Relaxed surfaces of TaNiPt2 (I4/mmm)

Miller indices refer to the conventional cell with roughly a = 3.8 Å, c = 7.9 Å. A slab's termination, or an adsorbate's site, needn't be the most stable one. Unless it was free, the lattice is the bulk crystal's, which may come from another functional.

A (111) slab (16 Ni, 32 Pt and 16 Ta atoms), relaxed in r2SCAN:
64
Lattice="5.4497 0 0 0 16.5202 0 0 0 25.1893" pbc="T T F"
Pt 1.367 2.21 7.577
Pt 4.083 2.21 7.577
Ni 2.725 0.015 8.207
Ni 0 8.109 8.176
Ta 0 0.021 8.345
Ta 2.725 8.1 8.257
Pt 1.327 5.95 8.685
Pt 4.123 5.95 8.685
Pt 1.405 14.342 8.756
Pt 4.045 14.342 8.756
Ni 0 3.667 9.307
Ta 2.725 3.657 9.4
Ni 2.725 12.017 9.416
Ta 0 12.054 9.489
Pt 1.359 9.747 9.768
Pt 4.091 9.747 9.768
Pt 1.366 1.389 10.185
Pt 4.084 1.389 10.185
Ni 2.725 7.328 10.537
Ta 0 7.387 10.541
Ni 0 15.626 10.712
Ta 2.725 15.62 10.695
Pt 1.355 5.032 11.292
Pt 4.095 5.032 11.292
Pt 1.356 13.364 11.354
Pt 4.094 13.364 11.354
Ni 0 11.041 11.83
Ta 2.725 11.035 11.79
Ta 0 2.798 12.004
Ni 2.725 2.798 12.009
Pt 1.358 8.767 12.455
Pt 4.092 8.767 12.455
Pt 1.367 0.477 12.734
Pt 4.083 0.477 12.734
Ni 0 6.446 13.18
Ta 2.725 6.446 13.185
Ta 0 14.729 13.399
Ni 2.725 14.723 13.359
Pt 1.369 12.4 13.835
Pt 4.08 12.4 13.835
Pt 1.37 4.212 13.898
Pt 4.08 4.212 13.898
Ta 0 10.144 14.495
Ni 2.725 10.139 14.478
Ta 2.725 1.857 14.648
Ni 0 1.916 14.653
Pt 1.359 7.855 15.005
Pt 4.091 7.855 15.005
Pt 1.366 16.017 15.422
Pt 4.084 16.017 15.422
Ta 2.725 13.71 15.701
Ta 0 5.588 15.789
Ni 0 13.747 15.773
Ni 2.725 5.577 15.883
Pt 1.32 11.423 16.434
Pt 4.13 11.423 16.434
Pt 1.398 3.294 16.505
Pt 4.051 3.294 16.505
Ta 2.725 9.223 16.844
Ta 0 1.144 16.932
Ni 2.725 1.135 17.013
Ni 0 9.229 16.983
Pt 1.358 7.034 17.612
Pt 4.092 7.034 17.612
